Relaxed structures: V3Ru4Zn

Films of V3Ru4Zn with (11-20) faces were cut to different thicknesses. Each has the bulk's composition, and bare surfaces. Indices refer to the conventional cell of the ordered crystal (R-3m). On the cubic axes of the simpler crystal in which V and Zn aren't told apart, (11-20) is of the type {110}. The in-plane lattice was held at the bulk's, and all atoms relaxed.

The (11-20) surface of V3Ru4Zn (R-3m), 4.2 Å film, relaxed in r2SCAN:
16
Lattice="7.3081 -0.0003 0 -2.4326 6.8864 0 0 0 15.0976" pbc="T T F"
Zn 3.654 0 6.197
V -1.216 3.443 6.506
Ru 6.139 0.886 6.622
V 1.327 1.718 6.625
Ru 3.748 2.616 6.591
Ru 1.128 4.27 6.591
V 3.549 5.168 6.625
Ru -1.264 6 6.622
Ru 2.344 0.827 8.507
V 4.765 1.725 8.472
Ru -0.047 2.557 8.476
Ru 4.923 4.329 8.476
V 0.11 5.161 8.472
Ru 2.531 6.059 8.507
V 0 0 8.592
Zn 2.438 3.443 8.901

The (11-20) surface of V3Ru4Zn (R-3m), 4.2 Å film, relaxed in PBEsol:
16
Lattice="7.272 0.0002 0 -2.4201 6.8509 0 0 0 15.0976" pbc="T T F"
Zn 3.636 0 6.183
V -1.21 3.425 6.513
Ru 6.107 0.883 6.623
V 1.325 1.698 6.626
Ru 3.722 2.603 6.597
Ru 1.13 4.248 6.597
V 3.527 5.153 6.626
Ru -1.255 5.968 6.623
Ru 2.34 0.823 8.501
V 4.737 1.728 8.471
Ru -0.045 2.542 8.475
Ru 4.897 4.309 8.475
V 0.115 5.123 8.471
Ru 2.512 6.028 8.501
V 0 0 8.585
Zn 2.426 3.426 8.915

The (11-20) surface of V3Ru4Zn (R-3m), 6.3 Å film, relaxed in r2SCAN:
24
Lattice="7.3081 -0.0003 0 -2.4326 6.8864 0 0 0 17.1952" pbc="T T F"
Zn 3.654 0 6.247
V -1.216 3.443 6.448
V 1.309 1.735 6.545
V 3.566 5.151 6.545
Ru 6.185 0.943 6.616
Ru 3.81 2.667 6.571
Ru 1.065 4.219 6.571
Ru -1.31 5.943 6.616
V 0 0 8.598
Ru 2.417 0.84 8.598
V 4.802 1.673 8.598
Ru -0.037 2.575 8.598
Zn 2.438 3.443 8.598
Ru 4.912 4.311 8.598
V 0.074 5.213 8.598
Ru 2.458 6.046 8.598
Ru 6.185 0.943 10.579
Ru 3.81 2.667 10.624
Ru 1.065 4.219 10.624
Ru -1.31 5.943 10.579
V 1.309 1.735 10.65
V -1.216 3.443 10.747
V 3.566 5.151 10.65
Zn 3.654 0 10.949

The (11-20) surface of V3Ru4Zn (R-3m), 6.3 Å film, relaxed in PBEsol:
24
Lattice="7.272 0.0002 0 -2.4201 6.8509 0 0 0 17.1952" pbc="T T F"
Zn 3.636 0 6.237
V -1.21 3.425 6.456
Ru 6.148 0.931 6.627
V 1.314 1.718 6.555
Ru 3.79 2.65 6.578
Ru 1.062 4.201 6.578
V 3.538 5.133 6.555
Ru -1.296 5.92 6.627
V 0 0 8.598
Ru 2.411 0.834 8.598
V 4.777 1.665 8.598
Ru -0.037 2.563 8.598
Zn 2.426 3.426 8.598
Ru 4.889 4.288 8.598
V 0.075 5.186 8.598
Ru 2.44 6.017 8.598
Ru 6.148 0.931 10.568
V 1.314 1.718 10.64
Ru 3.79 2.65 10.618
Ru 1.062 4.201 10.618
V 3.538 5.133 10.64
Ru -1.296 5.92 10.568
V -1.21 3.425 10.739
Zn 3.636 0 10.958

The (11-20) surface of V3Ru4Zn (R-3m), 8.4 Å film, relaxed in r2SCAN:
32
Lattice="7.3081 -0.0003 0 -2.4326 6.8864 0 0 0 19.2928" pbc="T T F"
Zn 3.654 0 6.256
V -1.216 3.443 6.432
V 1.317 1.735 6.546
V 3.558 5.151 6.546
Ru 6.184 0.941 6.606
Ru 3.803 2.662 6.578
Ru 1.073 4.224 6.578
Ru -1.309 5.946 6.606
V 0 0 8.546
V 4.794 1.694 8.528
V 0.081 5.192 8.528
Ru 2.379 0.837 8.578
Ru -0.055 2.569 8.599
Zn 2.438 3.443 8.608
Ru 4.931 4.318 8.599
Ru 2.496 6.049 8.578
Zn 3.654 0 10.685
Ru 6.147 0.874 10.694
Ru 3.712 2.606 10.715
V -1.216 3.443 10.747
Ru 1.163 4.28 10.715
Ru -1.271 6.012 10.694
V 1.298 1.748 10.765
V 3.578 5.138 10.765
Ru 2.289 0.781 12.715
V 4.775 1.708 12.747
Ru -0.093 2.502 12.687
Ru 4.968 4.384 12.687
V 0.101 5.178 12.747
Ru 2.587 6.105 12.715
V 0 0 12.861
Zn 2.438 3.443 13.037

The (11-20) surface of V3Ru4Zn (R-3m), 8.4 Å film, relaxed in PBEsol:
32
Lattice="7.272 0.0002 0 -2.4201 6.8509 0 0 0 19.2928" pbc="T T F"
Zn 3.636 0 6.246
V -1.21 3.425 6.453
Ru 6.147 0.928 6.621
V 1.319 1.716 6.562
Ru 3.784 2.643 6.586
Ru 1.068 4.208 6.586
V 3.532 5.135 6.562
Ru -1.295 5.923 6.621
V 4.766 1.69 8.536
V 0.086 5.161 8.536
V 0 0 8.556
Ru 2.373 0.83 8.579
Ru -0.051 2.554 8.602
Zn 2.426 3.426 8.608
Ru 4.903 4.297 8.602
Ru 2.479 6.021 8.579
Zn 3.636 0 10.684
Ru 6.113 0.872 10.691
Ru 3.689 2.595 10.713
V -1.21 3.425 10.737
Ru 1.163 4.256 10.713
Ru -1.261 5.98 10.691
V 1.296 1.735 10.756
V 3.556 5.116 10.756
Ru 2.278 0.783 12.707
V 4.742 1.71 12.73
Ru -0.085 2.497 12.672
Ru 4.937 4.354 12.672
V 0.109 5.141 12.73
Ru 2.574 6.068 12.707
V 0 0 12.84
Zn 2.426 3.426 13.047

The (11-20) surface of V3Ru4Zn (R-3m), 10.5 Å film, relaxed in r2SCAN:
40
Lattice="7.3081 -0.0003 0 -2.4326 6.8864 0 0 0 21.3905" pbc="T T F"
Zn 3.654 0 6.226
V -1.216 3.443 6.408
V 1.339 1.744 6.522
V 3.536 5.142 6.522
Ru 6.184 0.936 6.607
Ru 3.793 2.661 6.583
Ru 1.083 4.225 6.583
Ru -1.308 5.95 6.607
V 0 0 8.518
V 4.804 1.689 8.525
V 0.071 5.197 8.525
Ru 2.388 0.842 8.579
Ru -0.055 2.565 8.6
Zn 2.438 3.443 8.622
Ru 4.931 4.321 8.6
Ru 2.488 6.044 8.579
Zn 3.654 0 10.695
Ru 6.166 0.88 10.695
V 1.297 1.727 10.695
Ru 3.751 2.609 10.695
V -1.216 3.443 10.695
Ru 1.124 4.277 10.695
V 3.579 5.159 10.695
Ru -1.291 6.006 10.695
Ru 2.388 0.842 12.811
Ru -0.055 2.565 12.79
Zn 2.438 3.443 12.769
Ru 4.931 4.321 12.79
Ru 2.488 6.044 12.811
V 0 0 12.873
V 4.804 1.689 12.865
V 0.071 5.197 12.865
Ru 6.184 0.936 14.783
Ru 3.793 2.661 14.808
Ru 1.083 4.225 14.808
Ru -1.308 5.95 14.783
V 1.339 1.744 14.868
V 3.536 5.142 14.868
V -1.216 3.443 14.983
Zn 3.654 0 15.164

The (11-20) surface of V3Ru4Zn (R-3m), 10.5 Å film, relaxed in PBEsol:
40
Lattice="7.272 0.0002 0 -2.4201 6.8509 0 0 0 21.3905" pbc="T T F"
Zn 3.636 0 6.23
V -1.21 3.425 6.437
Ru 6.144 0.926 6.623
V 1.333 1.719 6.553
Ru 3.773 2.644 6.592
Ru 1.079 4.208 6.592
V 3.519 5.132 6.553
Ru -1.292 5.925 6.623
V 0 0 8.544
V 4.776 1.687 8.541
V 0.075 5.164 8.541
Ru 2.384 0.834 8.585
Ru -0.052 2.55 8.603
Zn 2.426 3.426 8.625
Ru 4.904 4.301 8.603
Ru 2.468 6.017 8.585
Zn 3.636 0 10.695
Ru 6.128 0.875 10.695
V 1.286 1.72 10.695
Ru 3.724 2.595 10.695
V -1.21 3.425 10.695
Ru 1.128 4.257 10.695
V 3.566 5.131 10.695
Ru -1.276 5.976 10.695
V 0 0 12.847
Ru 2.384 0.834 12.806
V 4.776 1.687 12.85
Ru -0.052 2.55 12.788
Zn 2.426 3.426 12.766
Ru 4.904 4.301 12.788
V 0.075 5.164 12.85
Ru 2.468 6.017 12.806
Ru 6.144 0.926 14.767
V 1.333 1.719 14.837
Ru 3.773 2.644 14.799
Ru 1.079 4.208 14.799
V 3.519 5.132 14.837
Ru -1.292 5.925 14.767
V -1.21 3.425 14.954
Zn 3.636 0 15.16
